Relaxed crystal structures

CdGaBO4 (I-4), relaxed in HSE06:
{"group": "I-4", "cell": {"a": 4.818, "c": 7.086}, "sites": [["Cd", "2a", 0, 0, 0], ["Ga", "2b", 0, 0, 0.5], ["B", "2c", 0, 0.5, 0.25], ["O", "8g", 0.1477, 0.2904, 0.3637]]}

CdGaBO4 (Pnma), relaxed in HSE06:
{"group": "Pbnm", "cell": {"a": 4.457, "b": 10.807, "c": 6.053}, "sites": [["Ga", "4a", 0, 0, 0], ["Cd", "4c", 0.9708, 0.2768, 0.25], ["B", "4c", 0.406, 0.0801, 0.25], ["O", "4c", 0.7268, 0.0739, 0.25], ["O", "4c", 0.2551, 0.4512, 0.25], ["O", "8d", 0.2693, 0.1388, 0.0514]]}

ZnScGaO4 (Imma), relaxed in HSE06:
{"group": "Imma", "cell": {"a": 6.125, "b": 5.973, "c": 8.517}, "sites": [["Zn", "4e", 0, 0.25, 0.6279], ["Ga", "4a", 0, 0, 0], ["Sc", "4c", 0.25, 0.25, 0.25], ["O", "8h", 0, 0.016, 0.2349], ["O", "8i", 0.2219, 0.25, 0.0034]]}

CdGaBO4 (I-4), relaxed in r2SCAN:
{"group": "I-4", "cell": {"a": 4.828, "c": 7.043}, "sites": [["Cd", "2a", 0, 0, 0], ["Ga", "2b", 0, 0, 0.5], ["B", "2c", 0, 0.5, 0.25], ["O", "8g", 0.1482, 0.2894, 0.3633]]}
